Relaxed structures: amorphous Zr0.9Ge0.1O2 on GaN

The learned potential PET-MAD made the insulator by melting and quenching. DFT then relaxed each cell, the stacks only partly.

A periodic stack with two interfaces, and hydrogen caps where the channel is cut (Ga120Ge4H18N120O81Zr32), relaxed in r2SCAN:
375
Lattice="9.5674 5.5237 0 -9.5674 5.5237 0 0 0 45.9414" pbc="T T T"
Ga -1.569 2.748 0.046
Ga 1.552 2.743 0.035
Ga 4.735 2.763 0.016
Ga 1.582 8.268 0.037
Ga 0.018 11.026 0.002
Ga -6.413 5.459 0.059
Ga -3.183 5.529 0.079
Ga 0.003 5.52 0.105
N -4.777 4.57 0.647
N 4.743 4.605 0.639
N 7.954 4.6 0.583
N -6.411 7.323 0.626
N 6.397 7.349 0.638
N -0.045 7.381 0.636
N 3.216 7.36 0.582
N -0.007 1.807 0.68
N -1.596 4.592 0.68
N 1.584 4.582 0.688
N -3.241 7.368 0.661
N 1.572 10.084 0.696
Ga 0 1.836 2.608
Ga -4.782 4.595 2.595
Ga -1.595 4.6 2.616
Ga 1.598 4.6 2.612
Ga 4.777 4.606 2.584
Ga 7.97 4.603 2.557
Ga -6.381 7.361 2.587
Ga -3.195 7.371 2.597
Ga -0.012 7.375 2.589
Ga 3.197 7.364 2.566
Ga 6.38 7.362 2.587
Ga 1.588 10.122 2.617
N 0 0 3.237
N -4.784 2.762 3.237
N -1.595 2.762 3.237
N 1.595 2.762 3.237
N 4.784 2.762 3.237
N -6.378 5.524 3.237
N -3.189 5.524 3.237
N 0 5.524 3.237
N 3.189 5.524 3.237
N 6.378 5.524 3.237
N -1.595 8.286 3.237
N 1.595 8.286 3.237
Ga 0 0 5.194
Ga -4.784 2.762 5.194
Ga -1.595 2.762 5.194
Ga 1.595 2.762 5.194
Ga 4.784 2.762 5.194
Ga -6.378 5.524 5.194
Ga -3.189 5.524 5.194
Ga 0 5.524 5.194
Ga 3.189 5.524 5.194
Ga 6.378 5.524 5.194
Ga -1.595 8.286 5.194
Ga 1.595 8.286 5.194
N -3.189 1.841 5.835
N 0 1.841 5.835
N 3.189 1.841 5.835
N -7.973 4.603 5.835
N -4.784 4.603 5.835
N -1.595 4.603 5.835
N 1.595 4.603 5.835
N 4.784 4.603 5.835
N 7.973 4.603 5.835
N -3.189 7.365 5.835
N 0 7.365 5.835
N 3.189 7.365 5.835
Ga -3.189 1.841 7.791
Ga 0 1.841 7.791
Ga 3.189 1.841 7.791
Ga -7.973 4.603 7.791
Ga -4.784 4.603 7.791
Ga -1.595 4.603 7.791
Ga 1.595 4.603 7.791
Ga 4.784 4.603 7.791
Ga 7.973 4.603 7.791
Ga -3.189 7.365 7.791
Ga 0 7.365 7.791
Ga 3.189 7.365 7.791
N 0 0 8.432
N -4.784 2.762 8.432
N -1.595 2.762 8.432
N 1.595 2.762 8.432
N 4.784 2.762 8.432
N -6.378 5.524 8.432
N -3.189 5.524 8.432
N 0 5.524 8.432
N 3.189 5.524 8.432
N 6.378 5.524 8.432
N -1.595 8.286 8.432
N 1.595 8.286 8.432
Ga 0 0 10.389
Ga -4.784 2.762 10.389
Ga -1.595 2.762 10.389
Ga 1.595 2.762 10.389
Ga 4.784 2.762 10.389
Ga -6.378 5.524 10.389
Ga -3.189 5.524 10.389
Ga 0 5.524 10.389
Ga 3.189 5.524 10.389
Ga 6.378 5.524 10.389
Ga -1.595 8.286 10.389
Ga 1.595 8.286 10.389
N -3.189 1.841 11.029
N 0 1.841 11.029
N 3.189 1.841 11.029
N -7.973 4.603 11.029
N -4.784 4.603 11.029
N -1.595 4.603 11.029
N 1.595 4.603 11.029
N 4.784 4.603 11.029
N 7.973 4.603 11.029
N -3.189 7.365 11.029
N 0 7.365 11.029
N 3.189 7.365 11.029
H -3.189 1.841 12.049
H 0 1.841 12.049
H 3.189 1.841 12.049
H -7.973 4.603 12.049
H -1.595 4.603 12.049
H 4.784 4.603 12.049
H -3.189 7.365 12.049
H 0 7.365 12.049
H 3.189 7.365 12.049
H -3.189 1.841 16.009
H 0 1.841 16.009
H 3.189 1.841 16.009
H -7.973 4.603 16.009
H -1.595 4.603 16.009
H 4.784 4.603 16.009
H -3.189 7.365 16.009
H 0 7.365 16.009
H 3.189 7.365 16.009
N -3.189 1.841 17.029
N 0 1.841 17.029
N 3.189 1.841 17.029
N -7.973 4.603 17.029
N -4.784 4.603 17.029
N -1.595 4.603 17.029
N 1.595 4.603 17.029
N 4.784 4.603 17.029
N 7.973 4.603 17.029
N -3.189 7.365 17.029
N 0 7.365 17.029
N 3.189 7.365 17.029
Ga 0 0 17.669
Ga -4.784 2.762 17.669
Ga -1.595 2.762 17.669
Ga 1.595 2.762 17.669
Ga 4.784 2.762 17.669
Ga -6.378 5.524 17.669
Ga -3.189 5.524 17.669
Ga 0 5.524 17.669
Ga 3.189 5.524 17.669
Ga 6.378 5.524 17.669
Ga -1.595 8.286 17.669
Ga 1.595 8.286 17.669
N 0 0 19.626
N -4.784 2.762 19.626
N -1.595 2.762 19.626
N 1.595 2.762 19.626
N 4.784 2.762 19.626
N -6.378 5.524 19.626
N -3.189 5.524 19.626
N 0 5.524 19.626
N 3.189 5.524 19.626
N 6.378 5.524 19.626
N -1.595 8.286 19.626
N 1.595 8.286 19.626
Ga -3.189 1.841 20.266
Ga 0 1.841 20.266
Ga 3.189 1.841 20.266
Ga -7.973 4.603 20.266
Ga -4.784 4.603 20.266
Ga -1.595 4.603 20.266
Ga 1.595 4.603 20.266
Ga 4.784 4.603 20.266
Ga 7.973 4.603 20.266
Ga -3.189 7.365 20.266
Ga 0 7.365 20.266
Ga 3.189 7.365 20.266
N -3.189 1.841 22.223
N 0 1.841 22.223
N 3.189 1.841 22.223
N -7.973 4.603 22.223
N -4.784 4.603 22.223
N -1.595 4.603 22.223
N 1.595 4.603 22.223
N 4.784 4.603 22.223
N 7.973 4.603 22.223
N -3.189 7.365 22.223
N 0 7.365 22.223
N 3.189 7.365 22.223
Ga 0 0 22.863
Ga -4.784 2.762 22.863
Ga -1.595 2.762 22.863
Ga 1.595 2.762 22.863
Ga 4.784 2.762 22.863
Ga -6.378 5.524 22.863
Ga -3.189 5.524 22.863
Ga 0 5.524 22.863
Ga 3.189 5.524 22.863
Ga 6.378 5.524 22.863
Ga -1.595 8.286 22.863
Ga 1.595 8.286 22.863
N 0 0 24.82
N -4.784 2.762 24.82
N -1.595 2.762 24.82
N 1.595 2.762 24.82
N 4.784 2.762 24.82
N -6.378 5.524 24.82
N -3.189 5.524 24.82
N 0 5.524 24.82
N 3.189 5.524 24.82
N 6.378 5.524 24.82
N -1.595 8.286 24.82
N 1.595 8.286 24.82
Ga 3.188 1.853 25.431
Ga -4.768 4.596 25.448
Ga -1.601 10.12 25.449
Ga 1.59 10.118 25.431
Ga -0.002 1.844 25.452
Ga -3.191 1.851 25.467
Ga -1.594 4.607 25.471
Ga 1.603 4.615 25.489
Ga 4.782 4.613 25.492
Ga -3.19 7.364 25.472
Ga 0.009 7.37 25.476
Ga 3.196 7.368 25.486
N -0.002 1.845 27.404
N -3.178 1.892 27.41
N 3.184 1.875 27.358
N -7.972 4.603 27.361
N -4.742 4.615 27.386
N -1.573 4.623 27.439
N -3.185 7.365 27.416
N 0.046 7.386 27.435
N 3.227 7.393 27.424
N -1.602 10.106 27.38
N 1.62 4.64 27.459
N 4.798 4.643 27.462
Ga -6.362 5.537 27.858
Ga -0.014 11.027 27.946
Ga -1.584 2.767 28.038
Ga 1.614 2.767 28.021
Ga 4.783 2.79 28.038
Ga 6.41 5.563 28.048
Ga -4.766 2.796 28.101
Ga -3.171 5.535 28.071
Ga 0.019 5.57 28.053
Ga -1.584 8.286 28.061
Ga 1.646 8.304 28.087
Ga 3.219 5.571 28.165
O -6.328 5.505 29.692
O 6.826 5.886 29.777
O -1.496 8.012 29.847
O -4.939 8.114 29.829
O 0.046 10.893 29.799
O 1.415 2.84 29.862
O 1.897 8.495 29.916
O -4.665 2.884 29.96
O -1.402 2.896 29.977
O -0.141 5.435 29.976
O -3.225 5.452 29.985
O 3.262 5.887 29.967
Ge 0.1 3.769 30.522
Zr -7.848 4.869 30.86
Zr -4.835 6.486 30.868
Zr 8.138 6.081 31.159
Zr 3.356 7.383 31.207
Zr -1.542 6.758 31.311
Zr -3.29 3.545 31.411
O -6.576 6.316 32.007
O -3.385 7.481 31.996
O 0.529 3.644 32.203
O 0.506 0.462 32.301
O -4.539 4.835 32.312
O -1.763 4.859 32.337
O 2.473 9.092 32.252
O -1.921 2.15 32.355
O 6.882 5.089 32.392
O 5.111 7.647 32.41
O -0.272 7.598 32.561
Zr 1.818 2.189 32.931
Zr 5.541 3.677 32.989
O 2.576 6.556 32.973
O 3.423 3.472 33.102
Zr -6.2 4.785 33.644
Zr 6.438 6.775 33.818
Zr -0.738 4.081 33.988
Zr 1.061 7.593 33.979
O 4.958 5.416 34.166
O 0.355 2.343 34.425
O 0.858 5.287 34.409
O -6.969 6.515 34.547
O -3.181 8.531 34.533
O 1.443 9.62 34.477
Zr 2.954 5.112 34.602
O 7.96 5.662 34.749
O -2.495 3.026 34.767
O -5.19 3.938 35.009
Zr 0.437 0.252 35.079
O -0.245 7.609 35.539
O -1.579 5.218 35.697
O 3.01 3.576 35.905
O 2.838 6.742 35.851
Zr -2.134 9.427 35.981
Zr -3.549 4.209 36.085
O -4.694 6.167 36.474
Zr -6.423 7.295 36.587
O -0.283 10.057 36.58
Ge -0.935 6.545 36.749
O -8.135 6.304 36.837
O 5.288 7.895 36.926
O 6.159 4.924 36.953
O -2.32 7.665 37.183
Ge 3.55 7.489 37.268
O 2.547 8.82 37.758
O -2.867 4.85 37.884
Zr 1.05 10.091 38.127
Zr 6.329 6.44 38.302
O -0.14 6.504 38.309
Zr -3.827 6.722 38.283
O 3.93 6.388 38.628
O -5.651 7.597 38.577
O 8.227 6.169 38.828
O -7.737 5.831 39.395
O -0.299 9.279 39.394
O -3.366 2.536 39.496
O -4.76 5.313 39.602
O -2.459 6.533 39.836
Zr -3.05 4.34 39.898
O 6.051 5.254 39.927
Zr -0.697 7.416 40.191
Zr -6.315 6.465 40.478
Zr 8.092 5.17 40.564
Zr 4.131 5.608 40.582
O -2.01 8.808 41.282
O 2.321 5.266 41.571
O -9.299 5.54 41.633
O 1.017 8.161 41.614
O 4.589 3.897 41.667
O -6.413 4.746 41.704
O 2.174 2.108 41.779
O -0.406 3.413 41.785
O -0.548 6.101 41.783
O -3.147 4.137 41.912
O 4.709 6.925 41.86
O 7.525 6.647 42.127
O -4.508 6.664 42.066
Zr -3.465 8.299 42.689
Zr 0.077 1.782 42.777
Zr 1.235 6.529 42.847
Zr 1.48 9.837 42.809
Zr 2.929 3.67 42.944
Zr -1.424 4.595 43.007
Zr -4.751 4.865 43.008
Ge 6.018 6.974 43.047
O -4.314 2.818 44.012
O -1.346 2.818 44.145
O 1.461 2.765 44.133
O 4.493 2.95 44.119
O 2.733 5.439 44.088
O -9.216 5.563 44.132
O 6.02 5.58 44.1
O 1.505 8.19 44.121
O -2.115 8.254 44.099
O -6.402 5.002 44.207
O -3.127 5.446 44.171
O -0.041 5.577 44.203
Ga -4.729 2.744 45.894
Ga 3.145 5.507 45.9
Ga 6.34 5.51 45.916
Ga -1.663 8.275 45.866

A periodic stack with two interfaces, and hydrogen caps where the channel is cut (Ga120Ge4H18N120O81Zr32), relaxed in r2SCAN:
375
Lattice="9.5674 5.5237 0 -9.5674 5.5237 0 0 0 46.9447" pbc="T T T"
Ga 1.589 2.83 0.036
Ga 4.766 2.778 0.094
Ga -6.413 5.526 0.119
Ga -0.035 5.563 0.064
Ga 3.121 5.539 0.162
N -3.179 1.868 0.599
N 0.001 1.863 0.607
N -1.636 4.605 0.591
N 7.938 4.657 0.584
N -3.173 7.378 0.629
N -0.028 7.407 0.617
N 1.544 10.141 0.65
N 3.159 1.88 0.676
N -4.792 4.598 0.667
N 1.528 4.632 0.728
N 4.747 4.624 0.678
N 3.131 7.401 0.661
Ga -3.183 1.846 2.561
Ga -0.004 1.841 2.567
Ga 3.182 1.849 2.615
Ga -4.778 4.598 2.602
Ga -1.604 4.596 2.566
Ga 1.583 4.603 2.643
Ga 4.786 4.607 2.616
Ga 7.969 4.613 2.556
Ga -3.177 7.363 2.586
Ga -0.001 7.377 2.575
Ga 3.177 7.382 2.596
Ga 1.58 10.123 2.588
N 0 0 3.237
N -4.784 2.762 3.237
N -1.595 2.762 3.237
N 1.595 2.762 3.237
N 4.784 2.762 3.237
N -6.378 5.524 3.237
N -3.189 5.524 3.237
N 0 5.524 3.237
N 3.189 5.524 3.237
N 6.378 5.524 3.237
N -1.595 8.286 3.237
N 1.595 8.286 3.237
Ga 0 0 5.194
Ga -4.784 2.762 5.194
Ga -1.595 2.762 5.194
Ga 1.595 2.762 5.194
Ga 4.784 2.762 5.194
Ga -6.378 5.524 5.194
Ga -3.189 5.524 5.194
Ga 0 5.524 5.194
Ga 3.189 5.524 5.194
Ga 6.378 5.524 5.194
Ga -1.595 8.286 5.194
Ga 1.595 8.286 5.194
N -3.189 1.841 5.835
N 0 1.841 5.835
N 3.189 1.841 5.835
N -7.973 4.603 5.835
N -4.784 4.603 5.835
N -1.595 4.603 5.835
N 1.595 4.603 5.835
N 4.784 4.603 5.835
N 7.973 4.603 5.835
N -3.189 7.365 5.835
N 0 7.365 5.835
N 3.189 7.365 5.835
Ga -3.189 1.841 7.792
Ga 0 1.841 7.792
Ga 3.189 1.841 7.792
Ga -7.973 4.603 7.792
Ga -4.784 4.603 7.792
Ga -1.595 4.603 7.792
Ga 1.595 4.603 7.792
Ga 4.784 4.603 7.792
Ga 7.973 4.603 7.792
Ga -3.189 7.365 7.792
Ga 0 7.365 7.792
Ga 3.189 7.365 7.792
N 0 0 8.432
N -4.784 2.762 8.432
N -1.595 2.762 8.432
N 1.595 2.762 8.432
N 4.784 2.762 8.432
N -6.378 5.524 8.432
N -3.189 5.524 8.432
N 0 5.524 8.432
N 3.189 5.524 8.432
N 6.378 5.524 8.432
N -1.595 8.286 8.432
N 1.595 8.286 8.432
Ga 0 0 10.389
Ga -4.784 2.762 10.389
Ga -1.595 2.762 10.389
Ga 1.595 2.762 10.389
Ga 4.784 2.762 10.389
Ga -6.378 5.524 10.389
Ga -3.189 5.524 10.389
Ga 0 5.524 10.389
Ga 3.189 5.524 10.389
Ga 6.378 5.524 10.389
Ga -1.595 8.286 10.389
Ga 1.595 8.286 10.389
N -3.189 1.841 11.029
N 0 1.841 11.029
N 3.189 1.841 11.029
N -7.973 4.603 11.029
N -4.784 4.603 11.029
N -1.595 4.603 11.029
N 1.595 4.603 11.029
N 4.784 4.603 11.029
N 7.973 4.603 11.029
N -3.189 7.365 11.029
N 0 7.365 11.029
N 3.189 7.365 11.029
H -3.189 1.841 12.049
H 0 1.841 12.049
H 3.189 1.841 12.049
H -7.973 4.603 12.049
H -1.595 4.603 12.049
H 4.784 4.603 12.049
H -3.189 7.365 12.049
H 0 7.365 12.049
H 3.189 7.365 12.049
H -3.189 1.841 16.009
H 0 1.841 16.009
H 3.189 1.841 16.009
H -7.973 4.603 16.009
H -1.595 4.603 16.009
H 4.784 4.603 16.009
H -3.189 7.365 16.009
H 0 7.365 16.009
H 3.189 7.365 16.009
N -3.189 1.841 17.029
N 0 1.841 17.029
N 3.189 1.841 17.029
N -7.973 4.603 17.029
N -4.784 4.603 17.029
N -1.595 4.603 17.029
N 1.595 4.603 17.029
N 4.784 4.603 17.029
N 7.973 4.603 17.029
N -3.189 7.365 17.029
N 0 7.365 17.029
N 3.189 7.365 17.029
Ga 0 0 17.669
Ga -4.784 2.762 17.669
Ga -1.595 2.762 17.669
Ga 1.595 2.762 17.669
Ga 4.784 2.762 17.669
Ga -6.378 5.524 17.669
Ga -3.189 5.524 17.669
Ga 0 5.524 17.669
Ga 3.189 5.524 17.669
Ga 6.378 5.524 17.669
Ga -1.595 8.286 17.669
Ga 1.595 8.286 17.669
N 0 0 19.626
N -4.784 2.762 19.626
N -1.595 2.762 19.626
N 1.595 2.762 19.626
N 4.784 2.762 19.626
N -6.378 5.524 19.626
N -3.189 5.524 19.626
N 0 5.524 19.626
N 3.189 5.524 19.626
N 6.378 5.524 19.626
N -1.595 8.286 19.626
N 1.595 8.286 19.626
Ga -3.189 1.841 20.266
Ga 0 1.841 20.266
Ga 3.189 1.841 20.266
Ga -7.973 4.603 20.266
Ga -4.784 4.603 20.266
Ga -1.595 4.603 20.266
Ga 1.595 4.603 20.266
Ga 4.784 4.603 20.266
Ga 7.973 4.603 20.266
Ga -3.189 7.365 20.266
Ga 0 7.365 20.266
Ga 3.189 7.365 20.266
N -3.189 1.841 22.223
N 0 1.841 22.223
N 3.189 1.841 22.223
N -7.973 4.603 22.223
N -4.784 4.603 22.223
N -1.595 4.603 22.223
N 1.595 4.603 22.223
N 4.784 4.603 22.223
N 7.973 4.603 22.223
N -3.189 7.365 22.223
N 0 7.365 22.223
N 3.189 7.365 22.223
Ga 0 0 22.863
Ga -4.784 2.762 22.863
Ga -1.595 2.762 22.863
Ga 1.595 2.762 22.863
Ga 4.784 2.762 22.863
Ga -6.378 5.524 22.863
Ga -3.189 5.524 22.863
Ga 0 5.524 22.863
Ga 3.189 5.524 22.863
Ga 6.378 5.524 22.863
Ga -1.595 8.286 22.863
Ga 1.595 8.286 22.863
N 0 0 24.82
N -4.784 2.762 24.82
N -1.595 2.762 24.82
N 1.595 2.762 24.82
N 4.784 2.762 24.82
N -6.378 5.524 24.82
N -3.189 5.524 24.82
N 0 5.524 24.82
N 3.189 5.524 24.82
N 6.378 5.524 24.82
N -1.595 8.286 24.82
N 1.595 8.286 24.82
Ga 4.801 4.599 25.437
Ga 3.199 7.372 25.441
Ga -0.003 1.841 25.487
Ga -7.977 4.606 25.484
Ga -4.781 4.609 25.49
Ga -1.592 4.595 25.481
Ga 1.596 4.598 25.45
Ga -6.381 7.357 25.454
Ga -3.183 7.355 25.454
Ga 0.005 7.365 25.453
Ga 6.375 7.362 25.479
Ga -1.585 10.13 25.482
N 0.005 1.841 27.446
N -1.56 4.564 27.447
N 1.633 4.593 27.391
N 4.861 4.567 27.366
N -6.376 7.329 27.387
N -3.152 7.324 27.388
N 0.033 7.349 27.399
N 6.375 7.341 27.442
N 3.24 7.368 27.366
N -1.546 10.12 27.446
N 1.595 10.113 27.448
N -4.757 4.614 27.463
Ga 3.274 5.501 27.925
Ga 0.042 5.502 28.02
Ga -4.779 8.24 27.965
Ga -1.562 8.257 28.012
Ga 1.636 8.253 28.014
Ga -1.595 2.723 28.107
Ga -4.771 2.757 28.083
Ga 1.628 2.762 28.052
Ga -9.538 5.534 28.135
Ga -6.373 5.516 28.091
Ga -3.142 5.516 28.098
Ga 6.412 5.503 28.073
O 3.445 5.53 29.726
O 1.911 8.046 29.84
O -4.691 8.176 29.773
O 1.738 2.658 29.864
O -4.751 3.027 29.946
O 6.672 5.344 29.95
O -6.626 5.398 29.937
O 0.186 5.686 29.871
O -1.673 8.108 29.861
O 0.028 0.282 30.01
O -1.913 2.512 29.953
O -2.817 5.367 29.95
Zr 1.995 6.099 30.804
Zr -3.371 9.024 30.827
Zr 1.786 1.2 31.098
Zr -3.178 3.72 31.14
Zr 3.114 9.113 31.129
Zr 8.045 6.352 31.222
Zr -1.356 6.494 31.16
O -1.545 4.653 32.146
O 0.067 1.857 32.198
O -4.863 4.482 32.201
O -7.869 4.639 32.187
O 0.312 7.08 32.211
O -2.762 7.559 32.185
O 2.849 7.399 32.283
O 2.297 4.769 32.393
O -1.621 10.058 32.425
O 5.155 4.132 32.472
O -2.46 2.265 32.55
O -6.456 7.271 32.616
Zr 0.243 9.144 33.218
Zr -0.829 3.259 33.416
Zr 3.58 3.563 33.564
Zr -5.248 5.817 33.792
Zr 1.714 6.23 33.82
Zr -2.929 8.932 33.944
O 0.095 5.107 34.24
O -4.496 7.591 34.284
O -1.194 8.017 34.267
O 0.093 10.667 34.502
O 0.949 2.446 34.696
O -3.683 4.894 34.651
O 1.233 7.975 34.706
O 5.129 4.421 34.984
O 2.526 4.695 35.008
O -6.763 5.79 35.093
Ge 1.143 0.756 35.289
O -1.352 3.546 35.577
Zr 0.785 4.096 36.044
Ge -2.64 4.714 36.018
Zr -0.392 7.577 36.138
O -2.128 9.274 36.21
O -1.937 6.272 36.608
O 0.423 0.846 36.88
Zr 5.554 4.166 36.917
O 0.93 6.025 36.859
O -3.481 4.442 37.493
O 0.167 8.851 37.463
Zr -0.842 10.53 37.618
O 4.13 5.56 37.712
O 1.661 3.7 37.792
O 6.712 5.583 37.911
O -4.281 7.975 37.892
Zr 2.257 5.395 38.498
Zr -3.385 6.268 38.498
Zr 5.306 6.186 39.398
O -1.928 7.055 39.607
O -0.476 10.69 39.569
O 4.166 7.758 39.846
O -4.286 5.231 39.909
O 1.234 6.407 39.986
O 3.612 5.086 40.156
O -2.6 1.786 40.322
O -0.925 4.389 40.3
O 6.222 4.692 40.502
O 3.299 2.067 40.671
Zr -0.685 6.383 40.936
O 2.667 9.481 40.993
Ge -1.673 3.096 41.137
Zr -4.77 3.765 41.141
Zr 4.564 3.546 41.233
Zr 8.136 5.542 41.19
Zr 2.319 7.456 41.42
Zr -7.066 5.968 41.543
O -0.733 1.877 42.005
O 0.461 7.99 42.075
O -2.859 3.7 42.31
O -5.353 5.279 42.444
O -8.962 5.408 42.39
O 4.105 7.682 42.426
O -4.092 7.869 42.635
O -1.545 6.104 42.653
O -1.782 9.835 42.737
O 4.752 4.779 42.855
O 2.171 5.965 42.999
O 0.273 3.94 43.128
O 2.45 1.581 43.23
Zr 0.453 1.846 43.81
Zr 0.058 9.307 43.776
Zr 6.228 3.739 43.976
Zr -1.749 4.653 43.964
Zr 4.18 6.446 44.028
Zr -5.134 6.475 44.065
Ge 1.381 4.868 44.246
O 0.06 0.17 44.997
O -1.338 2.82 44.971
O -3.281 5.509 45.017
O 1.295 8.528 45.047
O -1.589 8.646 45.028
O 1.517 3.153 45.134
O 5.891 5.449 45.081
O -0.065 5.533 45.131
O 4.607 7.954 45.171
O -4.625 8.157 45.204
O 2.826 5.461 45.274
O -6.255 5.569 45.284
Ga -1.582 2.756 46.833
Ga -0.008 0.033 46.878
Ga -3.243 5.535 46.928
Ga 6.31 5.566 46.902
Ga -1.597 8.333 46.885
Ga 1.568 8.325 46.856
Ga 4.749 8.29 46.932
